Relaxed crystal structures

Ga3AlO6 (Cm), relaxed in HSE06:
{"group": "Cm", "cell": {"a": 12.14, "b": 2.999, "c": 5.769, "beta": 104.07}, "sites": [["Ga", "2a", 0.0905, 0, 0.7946], ["Ga", "2a", 0.9089, 0, 0.2034], ["Ga", "2a", 0.6614, 0, 0.3188], ["Al", "2a", 0.343, 0, 0.6857], ["O", "2a", 0.1675, 0, 0.1101], ["O", "2a", 0.8402, 0, 0.8837], ["O", "2a", 0.1793, 0, 0.5718], ["O", "2a", 0.8302, 0, 0.4448], ["O", "2a", 0.4983, 0, 0.2591], ["O", "2a", 0.5012, 0, 0.7425]]}

YB3O6 (Ibam), relaxed in HSE06:
{"group": "Ibam", "cell": {"a": 6.078, "b": 8.321, "c": 7.742}, "sites": [["Y", "4a", 0, 0, 0.25], ["B", "4b", 0.5, 0, 0.25], ["B", "8j", 0.119, 0.3147, 0], ["O", "8j", 0.0644, 0.1597, 0], ["O", "16k", 0.1525, 0.4001, 0.1518]]}

Sr3TeO6 (P21/c), relaxed in HSE06:
{"group": "P2_1/n", "cell": {"a": 5.856, "b": 6.047, "c": 8.382, "beta": 89.81}, "sites": [["Te", "2a", 0, 0, 0], ["Sr", "2d", 0, 0, 0.5], ["Sr", "4e", 0.5131, 0.9534, 0.2471], ["O", "4e", 0.0973, 0.0441, 0.2173], ["O", "4e", 0.7341, 0.1772, 0.0432], ["O", "4e", 0.1698, 0.2613, 0.9386]]}

La3ScO6 (P21/c), relaxed in HSE06:
{"group": "P2_1/n", "cell": {"a": 5.833, "b": 6.07, "c": 8.58, "beta": 89.17}, "sites": [["Sc", "2a", 0, 0, 0], ["La", "2d", 0, 0, 0.5], ["La", "4e", 0.5185, 0.9506, 0.2467], ["O", "4e", 0.1329, 0.0662, 0.2317], ["O", "4e", 0.7099, 0.1817, 0.0651], ["O", "4e", 0.1789, 0.2891, 0.9211]]}

Sr3O2(SO4) (Cmc21), relaxed in HSE06:
{"group": "Cmc2_1", "cell": {"a": 9.691, "b": 11.74, "c": 6.084}, "sites": [["Sr", "8b", 0.2155, 0.1009, 0.44], ["Sr", "4a", 0, 0.4143, 0.4458], ["S", "4a", 0, 0.1739, 0.9257], ["O", "8b", 0.1243, 0.2206, 0.0331], ["O", "8b", 0.3377, -0.0023, 0.1934], ["O", "4a", 0, 0.0483, -0.054], ["O", "4a", 0, 0.2048, 0.6876]]}

Ac3AlO6 (Cmc21), relaxed in HSE06:
{"group": "Cmc2_1", "cell": {"a": 9.673, "b": 12.168, "c": 5.778}, "sites": [["Ac", "8b", 0.1928, 0.1087, 0.44], ["Ac", "4a", 0, 0.3932, 0.407], ["Al", "4a", 0, 0.193, 0.9831], ["O", "8b", 0.1435, 0.257, 0.1259], ["O", "8b", 0.3413, 0.0095, 0.1772], ["O", "4a", 0, 0.0556, 0.0912], ["O", "4a", 0, 0.2106, 0.6777]]}

InGa3O6 (P-1), relaxed in r2SCAN:
{"group": "P-1", "cell": {"a": 6.527, "b": 6.279, "c": 5.886, "alpha": 90.16, "beta": 102.59, "gamma": 75.98}, "sites": [["In", "2i", 0.1833, 0.8268, 0.1903], ["Ga", "2i", 0.1899, 0.3293, 0.1882], ["Ga", "2i", 0.6744, 0.9529, 0.2916], ["Ga", "2i", 0.6834, 0.4564, 0.2914], ["O", "2i", 0.174, 0.0999, 0.4027], ["O", "2i", 0.181, 0.5608, 0.4008], ["O", "2i", 0.8326, 0.9027, 0.0583], ["O", "2i", 0.8528, 0.4239, 0.0702], ["O", "2i", 0.5211, 0.7423, 0.2397], ["O", "2i", 0.5186, 0.2465, 0.2515]]}

InGa3O6 (P-1), relaxed in HSE06:
{"group": "P-1", "cell": {"a": 6.54, "b": 6.276, "c": 5.887, "alpha": 90.16, "beta": 102.57, "gamma": 76.03}, "sites": [["In", "2i", 0.1842, 0.8264, 0.1888], ["Ga", "2i", 0.1904, 0.329, 0.1878], ["Ga", "2i", 0.6743, 0.953, 0.2918], ["Ga", "2i", 0.6828, 0.4568, 0.2916], ["O", "2i", 0.1773, 0.0982, 0.4017], ["O", "2i", 0.1838, 0.5607, 0.4], ["O", "2i", 0.834, 0.9026, 0.0598], ["O", "2i", 0.853, 0.4237, 0.071], ["O", "2i", 0.5212, 0.7425, 0.2398], ["O", "2i", 0.5192, 0.2464, 0.2501]]}
